Relaxed structures from a DFT study of Ti on Hf's site next to interstitial O in HfO2 (Pca21)

They can include metastable forms and reference structures, such as a clean host or a free molecule. Learned potentials proposed many of the starting structures, and made any amorphous part.

A periodic cell (Hf47O97Ti, charge +2), relaxed in HSE06:
145
Lattice="-5.245 -10.0681 5.0615 -5.245 5.0341 -10.1229 5.245 -5.0341 -10.1229" pbc="T T T"
Hf -0.074 -1.146 -17.622
O -1.526 -4.805 -16.526
O -1.364 0.216 -16.444
O -0.64 -2.101 -15.747
Hf -2.478 -6.193 -15.197
Hf 0.188 -3.841 -15.174
Hf -2.379 -1.104 -15.096
O -3.629 -2.837 -14.697
O -1.237 -4.828 -13.955
O -3.923 -5.278 -13.934
O -3.849 -0.177 -13.878
O -1.221 0.217 -13.912
O -4.466 -2.813 -13.524
O -1.929 -7.181 -13.399
O 0.715 -2.882 -13.35
O -4.554 -7.949 -13.335
O -1.888 -2.106 -13.211
Hf -0.175 -6.218 -12.675
Hf -2.732 -3.901 -12.666
Hf 2.447 -3.873 -12.672
Hf -2.761 -8.878 -12.645
Hf -5.414 -6.246 -12.624
Hf -0.148 -1.174 -12.622
Hf -2.791 1.2 -12.618
O -3.989 -10.242 -11.363
O -1.402 -9.894 -11.393
O -4.011 -5.206 -11.412
O 1.223 -5.247 -11.389
O -1.388 -4.84 -11.405
O 3.829 -4.829 -11.383
O -4.033 -0.165 -11.367
O -1.406 0.198 -11.373
O -0.707 -7.221 -10.89
O -3.338 -2.857 -10.896
O -5.938 -2.176 -10.9
O -3.318 -7.886 -10.838
O -5.938 -7.188 -10.808
O 1.922 -2.907 -10.844
O -0.674 -2.161 -10.782
O -3.347 2.193 -10.819
Hf 2.739 -6.166 -10.196
Hf -2.433 -11.243 -10.113
Hf -5.052 -8.866 -10.103
Hf 0.166 -8.902 -10.144
Hf -2.428 -6.211 -10.109
Hf -5.061 -3.86 -10.119
Hf 0.163 -3.86 -10.096
Hf -2.454 -1.187 -10.127
Hf -5.068 1.196 -10.103
O -1.203 -9.913 -8.859
O -3.82 -5.216 -8.868
O -1.175 -4.889 -8.854
O -6.458 -4.838 -8.855
O -3.864 -0.182 -8.857
O -6.539 0.227 -8.877
O -3.834 -10.258 -8.846
O 1.441 -5.276 -8.832
O 4.037 -5.013 -8.844
O -1.23 0.189 -8.848
O 0.726 -8.004 -8.399
O -1.908 -12.259 -8.31
O -4.53 -7.888 -8.302
O -7.169 -7.19 -8.291
O -1.879 -7.237 -8.333
O -4.533 -2.851 -8.319
O 0.72 -2.881 -8.306
O -7.154 -2.178 -8.344
O -1.917 -2.192 -8.324
O -4.598 2.176 -8.282
O 3.24 -7.37 -7.954
Ti 2.415 -9.151 -7.715
Hf -0.189 -11.292 -7.599
Hf -2.801 -8.893 -7.596
Hf -0.097 -6.29 -7.59
Hf -5.42 -6.2 -7.587
Hf -8.045 -3.857 -7.591
Hf -2.773 -3.88 -7.58
Hf -5.43 -1.176 -7.6
Hf -0.182 -1.184 -7.596
Hf -2.796 1.164 -7.587
Hf 2.443 -3.884 -7.549
O 2.373 -7.361 -6.822
O 1.214 -10.085 -6.39
O -4.037 -10.259 -6.3
O -1.47 -9.958 -6.339
O -9.283 -5.208 -6.3
O -4.032 -5.225 -6.335
O 1.195 -5.183 -6.281
O -1.402 -4.901 -6.33
O -6.655 -4.825 -6.323
O -4.064 -0.179 -6.33
O -1.427 0.175 -6.326
O -3.313 -7.907 -5.781
O -0.664 -7.293 -5.83
O -5.95 -7.199 -5.777
O -3.33 -2.87 -5.783
O 1.925 -2.855 -5.762
O -8.612 -2.818 -5.805
O -0.721 -2.181 -5.791
O -5.963 -2.136 -5.788
O -3.324 2.175 -5.785
O -0.686 -12.224 -5.749
Hf -0.042 -9.058 -5.098
Hf -5.084 -8.895 -5.05
Hf -2.45 -6.22 -5.067
Hf -5.079 -3.857 -5.079
Hf 0.166 -3.84 -5.057
Hf -2.461 -1.185 -5.057
Hf 0.157 -13.945 -5.02
Hf -2.511 -11.307 -5.034
Hf -7.685 -6.196 -5.049
O -3.857 -10.276 -3.778
O -1.276 -9.928 -3.769
O -9.057 -5.221 -3.768
O -3.834 -5.233 -3.813
O -6.45 -4.838 -3.795
O -1.239 -4.818 -3.803
O -3.853 -0.196 -3.803
O -1.22 0.177 -3.793
O -1.901 -12.308 -3.257
O -4.522 -7.893 -3.254
O -1.837 -7.239 -3.274
O -4.547 -2.866 -3.266
O -7.17 -7.21 -3.247
O 0.687 -2.863 -3.217
O -1.924 -2.154 -3.227
Hf -2.812 -8.899 -2.516
Hf -5.417 -6.215 -2.532
Hf -0.205 -6.071 -2.508
Hf -2.817 -3.846 -2.545
Hf -0.167 -1.171 -2.508
O -4.04 -10.264 -1.259
O -1.401 -9.881 -1.266
O -4.011 -5.238 -1.273
O -1.394 -4.831 -1.285
O -3.33 -7.915 -0.722
O -5.945 -7.216 -0.722
O -3.321 -2.867 -0.733
O -0.746 -2.158 -0.64
Hf -2.452 -11.229 0.017
Hf -5.089 -8.911 0.001
Hf -2.444 -6.241 -0.036
O -3.845 -10.266 1.282
O -3.828 -5.303 1.265
O -4.546 -7.916 1.804

A periodic cell (Hf47O97Ti), relaxed in HSE06:
145
Lattice="-5.245 -10.0681 5.0615 -5.245 5.0341 -10.1229 5.245 -5.0341 -10.1229" pbc="T T T"
Hf -0.179 -1.201 -17.684
O -1.468 -4.896 -16.379
O -1.407 0.187 -16.433
O -0.703 -2.183 -15.89
O -3.347 -7.793 -15.172
Hf 0.174 -3.863 -15.171
Hf -2.454 -1.163 -15.164
Ti -2.249 -6.22 -14.978
O -3.754 -5.261 -14
O -1.186 -4.887 -13.904
O -3.84 -0.184 -13.907
O -1.21 0.197 -13.904
O -4.525 -2.88 -13.353
O 0.701 -2.871 -13.363
O -1.91 -2.184 -13.368
O -1.899 -7.154 -13.264
O -4.631 -8.003 -13.173
Hf -2.787 -3.883 -12.67
Hf -2.811 -8.906 -12.626
Hf -5.407 -6.218 -12.644
Hf -0.123 -6.223 -12.602
Hf 2.459 -3.856 -12.643
Hf -0.175 -1.172 -12.643
Hf -2.804 1.192 -12.643
O -4.015 -10.278 -11.372
O -1.406 -9.882 -11.384
O -4.022 -5.223 -11.414
O 1.219 -5.216 -11.361
O 3.809 -4.859 -11.356
O -1.395 -4.835 -11.382
O -4.033 -0.17 -11.375
O -1.43 0.207 -11.377
O -5.937 -2.176 -10.89
O -3.359 2.234 -10.86
O -3.304 -7.915 -10.8
O -5.946 -7.196 -10.817
O -0.681 -7.202 -10.807
O -3.322 -2.867 -10.839
O 1.918 -2.855 -10.847
O -0.706 -2.155 -10.83
Hf -2.44 -11.248 -10.102
Hf -5.069 -8.898 -10.123
Hf 0.183 -8.911 -10.108
Hf -2.438 -6.212 -10.117
Hf 2.765 -6.242 -10.09
Hf -5.064 -3.843 -10.133
Hf 0.164 -3.849 -10.114
Hf -2.46 -1.171 -10.115
Hf -5.083 1.176 -10.099
O -3.836 -5.216 -8.873
O -6.453 -4.867 -8.891
O -1.216 -4.842 -8.853
O -1.22 0.195 -8.852
O -3.832 -10.261 -8.85
O -1.188 -9.895 -8.846
O 1.398 -5.207 -8.846
O 3.984 -4.872 -8.818
O -3.843 -0.19 -8.845
O -6.453 0.183 -8.823
O 0.731 -7.858 -8.364
O -7.082 -2.229 -8.438
O -1.908 -12.251 -8.306
O -4.551 -7.897 -8.308
O -7.175 -7.191 -8.303
O -1.922 -7.204 -8.304
O 3.328 -7.217 -8.293
O -4.546 -2.86 -8.288
O 0.705 -2.851 -8.31
O -1.921 -2.171 -8.311
O -4.545 2.155 -8.287
Hf -8.002 -3.897 -7.744
Hf -0.124 -11.269 -7.57
Hf -2.792 -8.903 -7.584
Hf -5.411 -6.217 -7.599
Hf -0.169 -6.211 -7.597
Hf -2.798 -3.858 -7.592
Hf 2.433 -3.863 -7.57
Hf -5.447 -1.172 -7.553
Hf -0.179 -1.172 -7.595
Hf -2.795 1.181 -7.584
Hf 2.426 -8.91 -7.538
O 1.026 -10.023 -6.44
O -8.41 -2.286 -6.362
O -4.07 -10.242 -6.324
O -1.491 -9.916 -6.315
O -4.039 -5.219 -6.34
O 1.197 -5.21 -6.318
O -9.283 -5.022 -6.332
O -6.677 -4.778 -6.347
O -1.418 -4.838 -6.323
O -4.046 -0.187 -6.317
O -1.421 0.177 -6.324
O -0.66 -12.259 -5.767
O -3.349 -7.886 -5.788
O 1.913 -7.843 -5.763
O -5.964 -7.168 -5.782
O -0.724 -7.207 -5.806
O -3.336 -2.86 -5.772
O 1.912 -2.873 -5.77
O -0.709 -2.171 -5.784
O -3.325 2.164 -5.767
O -5.946 -2.126 -5.636
Hf -2.468 -11.241 -5.053
Hf -5.091 -8.876 -5.062
Hf 0.148 -8.873 -5.054
Hf -7.709 -6.164 -5.067
Hf -2.458 -6.21 -5.072
Hf -5.067 -3.869 -5.05
Hf 0.055 -13.959 -4.954
Hf 0.153 -3.855 -5.049
Hf -2.45 -1.179 -5.044
O -3.838 -10.246 -3.809
O -1.197 -9.901 -3.796
O -9.12 -5.256 -3.787
O -3.848 -5.227 -3.812
O -1.222 -4.85 -3.793
O -6.481 -4.827 -3.798
O -3.822 -0.191 -3.78
O -1.203 0.185 -3.783
O -1.917 -12.256 -3.254
O -4.541 -7.892 -3.255
O -7.173 -7.199 -3.277
O -1.902 -7.215 -3.278
O -4.532 -2.878 -3.236
O 0.688 -2.858 -3.238
O -1.904 -2.168 -3.237
Hf -2.785 -8.894 -2.541
Hf -5.427 -6.209 -2.536
Hf -0.158 -6.211 -2.532
Hf -2.789 -3.87 -2.534
Hf -0.168 -1.159 -2.5
O -4.026 -10.266 -1.287
O -1.401 -9.886 -1.28
O -4.027 -5.233 -1.283
O -1.397 -4.835 -1.256
O -5.964 -7.22 -0.756
O -3.319 -7.908 -0.748
O -3.319 -2.871 -0.744
O -0.691 -2.144 -0.687
Hf -2.448 -11.261 -0.024
Hf -5.085 -8.9 -0.03
Hf -2.443 -6.214 -0.017
O -3.847 -10.301 1.236
O -3.805 -5.235 1.247
O -4.522 -7.902 1.702

A periodic cell (Hf47O97Ti, charge -2), relaxed in HSE06:
145
Lattice="-5.245 -10.0681 5.0615 -5.245 5.0341 -10.1229 5.245 -5.0341 -10.1229" pbc="T T T"
Hf 0.041 -1.305 -17.576
O -1.523 -4.951 -16.535
O -1.43 0.058 -16.414
O -3.298 -2.864 -15.895
O -0.548 -2.341 -15.686
Hf -2.455 -6.198 -15.19
Hf -2.457 -1.206 -15.137
Ti 0.295 -3.822 -14.92
O 2.059 -3.267 -14.737
O -1.177 -4.805 -13.971
O -3.815 -5.205 -13.911
O -3.848 -0.192 -13.943
O -1.231 0.191 -13.895
O -4.509 -7.869 -13.392
O -1.91 -7.182 -13.361
O -4.533 -2.864 -13.369
O -1.98 -2.116 -13.287
O 0.474 -3.03 -13.005
Hf -5.4 -6.208 -12.66
Hf 2.404 -3.841 -12.684
Hf -2.789 1.174 -12.682
Hf -2.795 -8.874 -12.603
Hf -0.174 -6.207 -12.638
Hf -2.778 -3.86 -12.641
Hf -0.198 -1.173 -12.582
O -4.14 -9.995 -11.374
O -1.423 -9.909 -11.39
O -4.04 -5.2 -11.384
O -1.4 -4.848 -11.394
O 3.841 -4.844 -11.389
O -4.022 -0.217 -11.416
O -1.425 0.194 -11.379
O 1.241 -5.255 -11.344
O -5.968 -7.21 -10.877
O -5.956 -2.179 -10.868
O -3.334 2.183 -10.938
O -3.325 -7.82 -10.81
O -0.702 -7.211 -10.808
O -3.317 -2.877 -10.815
O 1.946 -2.875 -10.774
O -0.702 -2.135 -10.732
Hf -5.092 1.144 -10.206
Hf -2.512 -11.378 -10.063
Hf 0.152 -8.914 -10.116
Hf -5.122 -8.843 -10.07
Hf -2.436 -6.188 -10.095
Hf 2.837 -6.209 -10.08
Hf 0.207 -3.855 -10.127
Hf -5.078 -3.838 -10.11
Hf -2.456 -1.176 -10.103
O -1.237 -9.878 -8.857
O -6.464 -4.847 -8.869
O -1.194 -4.833 -8.854
O -1.193 0.146 -8.872
O -6.457 0.177 -8.906
O -3.887 -10.33 -8.833
O -3.833 -5.207 -8.848
O 1.435 -5.234 -8.835
O 4.081 -4.869 -8.827
O -3.844 -0.211 -8.845
O -4.554 2.148 -8.555
O -7.134 -7.22 -8.365
O -4.514 -7.891 -8.299
O 0.695 -7.897 -8.302
O -1.925 -7.197 -8.273
O 0.718 -2.885 -8.28
O -4.56 -2.848 -8.298
O -7.153 -2.18 -8.33
O -1.932 -2.167 -8.279
O 3.396 -7.222 -8.236
O -1.925 -12.128 -8.054
Hf -2.821 1.242 -7.657
Hf -0.164 -11.232 -7.552
Hf -2.797 -8.923 -7.588
Hf 2.46 -8.893 -7.602
Hf -5.406 -6.189 -7.606
Hf -0.165 -6.204 -7.589
Hf 2.498 -3.908 -7.57
Hf -8.048 -3.842 -7.594
Hf -2.811 -3.833 -7.576
Hf -0.172 -1.195 -7.6
Hf -5.425 -1.115 -7.549
O -3.374 2.914 -6.666
O -1.446 0.224 -6.359
O -4.047 -10.232 -6.298
O 1.176 -10.228 -6.302
O -1.411 -9.847 -6.3
O -9.286 -5.221 -6.325
O -4.037 -5.193 -6.317
O 1.197 -5.217 -6.323
O -6.654 -4.839 -6.342
O -1.425 -4.828 -6.328
O -4.115 0.035 -6.274
O -5.93 -7.207 -5.882
O -3.322 -7.888 -5.771
O -0.684 -7.18 -5.763
O -8.564 -2.854 -5.807
O 1.933 -2.879 -5.772
O -3.353 -2.793 -5.788
O -5.939 -2.171 -5.763
O -0.717 -2.142 -5.777
O -0.655 -12.211 -5.692
Hf 0.167 -8.883 -5.051
Hf -7.688 -6.218 -5.095
Hf -2.453 -6.204 -5.063
Hf 0.156 -3.842 -5.078
Hf -2.485 -1.095 -5.06
Hf 0.168 -13.945 -5.028
Hf -2.437 -11.253 -5.047
Hf -5.096 -8.851 -5.024
Hf -5.082 -3.848 -5.038
O -3.817 -10.253 -3.785
O -1.197 -9.88 -3.783
O -9.022 -5.236 -3.77
O -3.831 -5.233 -3.791
O -6.457 -4.858 -3.803
O -1.213 -4.844 -3.809
O -1.2 0.165 -3.798
O -3.913 -0.362 -3.726
O -6.978 -7.341 -3.513
O -1.905 -7.218 -3.268
O 0.705 -2.863 -3.276
O -1.927 -2.183 -3.282
O -1.913 -12.246 -3.223
O -4.499 -7.889 -3.225
O -4.576 -2.925 -3.19
Hf -0.178 -6.214 -2.555
Hf -2.784 -8.898 -2.528
Hf -5.443 -6.201 -2.526
Hf -2.803 -3.841 -2.518
Hf -0.183 -1.178 -2.531
O -4.041 -10.268 -1.266
O -1.411 -9.881 -1.262
O -4.044 -5.245 -1.259
O -1.426 -4.881 -1.3
O -0.739 -2.209 -0.787
O -3.332 -7.914 -0.708
O -5.988 -7.239 -0.706
O -3.311 -2.887 -0.676
Hf -2.462 -11.236 -0.011
Hf -5.082 -8.912 -0.004
Hf -2.459 -6.216 0.005
O -3.832 -10.257 1.264
O -3.844 -5.232 1.269
O -4.559 -7.895 1.801

A periodic cell (Hf47O97Ti, charge +2), relaxed in DD-r2SCAN (21.2% exact exchange):
145
Lattice="-5.2256 -10.0338 5.043 -5.2256 5.0169 -10.086 5.2256 -5.0169 -10.086" pbc="T T T"
Hf -0.076 -1.137 -17.565
O -1.51 -4.772 -16.467
O -1.355 0.222 -16.388
O -0.636 -2.085 -15.684
Hf -2.469 -6.163 -15.145
Hf 0.182 -3.828 -15.127
Hf -2.375 -1.092 -15.046
O -3.604 -2.832 -14.644
O -3.915 -5.26 -13.888
O -1.239 -4.801 -13.907
O -1.223 0.227 -13.866
O -3.842 -0.176 -13.832
O -4.452 -2.802 -13.475
O -4.544 -7.924 -13.278
O -1.929 -7.145 -13.342
O 0.703 -2.875 -13.295
O -1.89 -2.084 -13.15
Hf -2.751 -8.846 -12.603
Hf -5.394 -6.219 -12.582
Hf -0.173 -6.191 -12.632
Hf -2.722 -3.882 -12.623
Hf 2.437 -3.858 -12.629
Hf -0.146 -1.164 -12.581
Hf -2.779 1.199 -12.575
O -1.39 -9.851 -11.356
O -3.989 -5.19 -11.375
O 1.224 -5.23 -11.352
O -1.375 -4.813 -11.367
O -3.97 -10.209 -11.328
O 3.822 -4.804 -11.344
O -4.01 -0.166 -11.331
O -1.392 0.208 -11.337
O -5.91 -2.159 -10.854
O -3.299 -7.862 -10.791
O -5.91 -7.153 -10.761
O -0.697 -7.185 -10.841
O 1.922 -2.901 -10.796
O -3.321 -2.849 -10.848
O -3.327 2.181 -10.77
O -0.664 -2.142 -10.734
Hf 2.731 -6.143 -10.158
Hf -2.426 -11.201 -10.081
Hf 0.165 -8.871 -10.111
Hf -5.034 -8.835 -10.07
Hf -2.419 -6.184 -10.076
Hf -5.043 -3.846 -10.084
Hf 0.163 -3.845 -10.063
Hf -2.444 -1.176 -10.096
Hf -5.05 1.193 -10.069
O -3.827 -10.224 -8.82
O -1.206 -9.87 -8.831
O 1.429 -5.26 -8.802
O -3.813 -5.2 -8.839
O 4.014 -4.98 -8.813
O -1.177 -4.862 -8.824
O -6.441 -4.811 -8.827
O -3.856 -0.184 -8.829
O -6.523 0.234 -8.849
O -1.232 0.198 -8.821
O 0.721 -7.983 -8.361
O -1.908 -12.207 -8.272
O -4.519 -7.864 -8.265
O -7.148 -7.153 -8.251
O -1.875 -7.201 -8.294
O 0.711 -2.874 -8.267
O -4.522 -2.846 -8.279
O -7.134 -2.159 -8.305
O -1.916 -2.172 -8.287
O -4.586 2.164 -8.242
O 3.227 -7.331 -7.936
Ti 2.403 -9.112 -7.694
Hf -0.188 -11.247 -7.576
Hf -2.789 -8.861 -7.574
Hf -0.094 -6.263 -7.563
Hf -5.398 -6.172 -7.563
Hf -2.76 -3.864 -7.556
Hf -8.014 -3.842 -7.567
Hf -5.408 -1.166 -7.576
Hf -0.181 -1.174 -7.572
Hf -2.785 1.163 -7.564
Hf 2.436 -3.867 -7.526
O 2.364 -7.326 -6.798
O 1.219 -10.051 -6.369
O -4.014 -10.225 -6.283
O -1.458 -9.915 -6.322
O -9.241 -5.191 -6.282
O -4.008 -5.208 -6.315
O 1.197 -5.163 -6.259
O -1.389 -4.875 -6.31
O -6.622 -4.798 -6.305
O -4.04 -0.181 -6.312
O -1.414 0.185 -6.308
O -3.293 -7.884 -5.752
O -0.653 -7.256 -5.799
O -3.31 -2.864 -5.753
O -8.574 -2.81 -5.776
O -0.713 -2.161 -5.763
O -5.935 -2.116 -5.757
O -3.307 2.163 -5.757
O -0.677 -12.169 -5.721
O -5.92 -7.162 -5.748
O 1.924 -2.847 -5.732
Hf -0.039 -9.023 -5.083
Hf -2.441 -6.193 -5.052
Hf -5.06 -3.84 -5.063
Hf 0.156 -13.894 -5.007
Hf -2.502 -11.261 -5.021
Hf -5.065 -8.862 -5.036
Hf -7.657 -6.168 -5.035
Hf 0.165 -3.823 -5.041
Hf -2.453 -1.173 -5.043
O -3.849 -10.241 -3.77
O -1.277 -9.884 -3.761
O -9.032 -5.205 -3.76
O -3.826 -5.217 -3.803
O -6.433 -4.811 -3.786
O -1.24 -4.794 -3.793
O -3.847 -0.197 -3.794
O -1.223 0.186 -3.784
O -1.834 -7.205 -3.255
O -1.9 -12.252 -3.237
O -4.51 -7.869 -3.234
O -7.149 -7.174 -3.228
O -4.537 -2.86 -3.245
O 0.679 -2.856 -3.195
O -1.923 -2.136 -3.207
Hf -2.8 -8.867 -2.51
Hf -5.396 -6.188 -2.527
Hf -0.201 -6.046 -2.504
Hf -2.805 -3.831 -2.538
Hf -0.166 -1.16 -2.502
O -4.017 -10.231 -1.259
O -1.388 -9.838 -1.267
O -3.989 -5.222 -1.273
O -1.381 -4.805 -1.284
O -3.311 -7.892 -0.711
O -5.917 -7.181 -0.712
O -3.302 -2.862 -0.721
O -0.735 -2.139 -0.629
Hf -2.444 -11.184 0.013
Hf -5.071 -8.879 -0.003
Hf -2.435 -6.214 -0.04
O -3.839 -10.232 1.272
O -3.822 -5.288 1.255
O -4.536 -7.893 1.806

A periodic cell (Hf47O97Ti), relaxed in DD-r2SCAN (21.2% exact exchange):
145
Lattice="-5.2256 -10.0338 5.043 -5.2256 5.0169 -10.086 5.2256 -5.0169 -10.086" pbc="T T T"
Hf -0.174 -1.195 -17.619
O -1.391 0.19 -16.374
O -1.453 -4.878 -16.321
O -0.692 -2.17 -15.819
O -3.319 -7.787 -15.101
Hf 0.175 -3.853 -15.115
Hf -2.442 -1.158 -15.109
Ti -2.25 -6.194 -14.924
O -3.749 -5.254 -13.942
O -1.191 -4.863 -13.854
O -3.83 -0.19 -13.857
O -1.21 0.201 -13.854
O -4.512 -2.88 -13.292
O 0.694 -2.87 -13.302
O -1.907 -2.168 -13.306
O -1.898 -7.119 -13.198
O -4.617 -7.983 -13.112
Hf -2.795 -8.876 -12.581
Hf -5.382 -6.196 -12.598
Hf -0.12 -6.2 -12.558
Hf -2.773 -3.87 -12.62
Hf 2.453 -3.846 -12.597
Hf -0.17 -1.166 -12.596
Hf -2.789 1.184 -12.597
O -3.996 -5.213 -11.37
O -3.989 -10.25 -11.331
O -1.39 -9.843 -11.342
O 1.225 -5.205 -11.32
O -1.378 -4.813 -11.34
O 3.806 -4.838 -11.316
O -4.007 -0.177 -11.334
O -1.412 0.211 -11.336
O -5.914 -7.165 -10.764
O -0.668 -7.17 -10.755
O -3.3 -2.865 -10.786
O 1.921 -2.854 -10.794
O -5.905 -2.162 -10.838
O -0.693 -2.141 -10.777
O -3.337 2.217 -10.807
O -3.282 -7.897 -10.748
Hf -2.428 -11.209 -10.064
Hf -5.047 -8.87 -10.086
Hf 0.185 -8.883 -10.071
Hf -2.426 -6.189 -10.08
Hf 2.758 -6.219 -10.054
Hf -5.043 -3.834 -10.095
Hf 0.167 -3.838 -10.076
Hf -2.449 -1.166 -10.078
Hf -5.061 1.169 -10.062
O -6.431 -4.849 -8.86
O -3.822 -10.233 -8.817
O -1.187 -9.857 -8.812
O -3.825 -5.205 -8.84
O 1.389 -5.196 -8.814
O 3.966 -4.851 -8.788
O -1.216 -4.821 -8.821
O -3.834 -0.197 -8.812
O -6.434 0.187 -8.791
O -1.22 0.199 -8.821
O -7.058 -2.217 -8.399
O -1.903 -12.202 -8.261
O -4.537 -7.879 -8.264
O 0.725 -7.842 -8.319
O -7.152 -7.16 -8.259
O -1.918 -7.174 -8.262
O 3.312 -7.186 -8.25
O 0.7 -2.85 -8.266
O -1.918 -2.157 -8.269
O -4.533 -2.86 -8.244
O -4.531 2.139 -8.244
Hf -7.97 -3.887 -7.716
Hf -2.777 -8.876 -7.556
Hf -5.386 -6.196 -7.571
Hf -0.165 -6.19 -7.568
Hf -2.783 -3.848 -7.564
Hf -0.175 -1.167 -7.567
Hf -2.782 1.174 -7.556
Hf -0.117 -11.23 -7.539
Hf 2.422 -8.882 -7.511
Hf 2.429 -3.853 -7.541
Hf -5.424 -1.168 -7.525
O 1.043 -10.006 -6.402
O -4.042 -10.214 -6.3
O -1.47 -9.876 -6.292
O -4.013 -5.208 -6.316
O 1.204 -5.201 -6.295
O -9.238 -5.014 -6.308
O -6.642 -4.756 -6.325
O -1.402 -4.817 -6.3
O -8.372 -2.295 -6.33
O -4.021 -0.193 -6.294
O -1.406 0.18 -6.302
O -3.326 -7.867 -5.754
O -0.712 -7.177 -5.773
O -0.697 -2.158 -5.75
O -0.647 -12.21 -5.73
O 1.915 -7.827 -5.729
O -5.933 -7.137 -5.747
O -3.316 -2.858 -5.739
O 1.915 -2.873 -5.735
O -3.303 2.148 -5.732
O -5.918 -2.113 -5.601
Hf -2.446 -6.187 -5.053
Hf -2.455 -11.201 -5.035
Hf -5.069 -8.849 -5.043
Hf 0.151 -8.847 -5.036
Hf -7.679 -6.142 -5.049
Hf -5.048 -3.857 -5.032
Hf 0.155 -3.845 -5.03
Hf -2.439 -1.173 -5.026
Hf 0.059 -13.915 -4.936
O -3.828 -10.218 -3.795
O -1.198 -9.863 -3.782
O -9.09 -5.245 -3.773
O -3.839 -5.215 -3.797
O -6.462 -4.805 -3.784
O -1.222 -4.829 -3.78
O -3.814 -0.197 -3.767
O -1.203 0.189 -3.77
O -7.15 -7.169 -3.252
O -1.899 -7.184 -3.253
O -1.913 -12.207 -3.228
O -4.527 -7.874 -3.23
O -4.52 -2.877 -3.21
O 0.682 -2.857 -3.213
O -1.901 -2.155 -3.212
Hf -2.771 -8.867 -2.531
Hf -5.403 -6.187 -2.527
Hf -0.155 -6.19 -2.522
Hf -2.775 -3.859 -2.524
Hf -0.164 -1.155 -2.491
O -4 -10.239 -1.282
O -1.384 -9.848 -1.275
O -4.002 -5.222 -1.277
O -1.381 -4.815 -1.252
O -3.297 -7.89 -0.732
O -5.933 -7.19 -0.742
O -3.297 -2.871 -0.727
O -0.678 -2.13 -0.672
Hf -2.436 -11.223 -0.024
Hf -5.063 -8.873 -0.03
Hf -2.431 -6.192 -0.016
O -3.838 -10.273 1.232
O -3.795 -5.225 1.246
O -4.51 -7.883 1.707
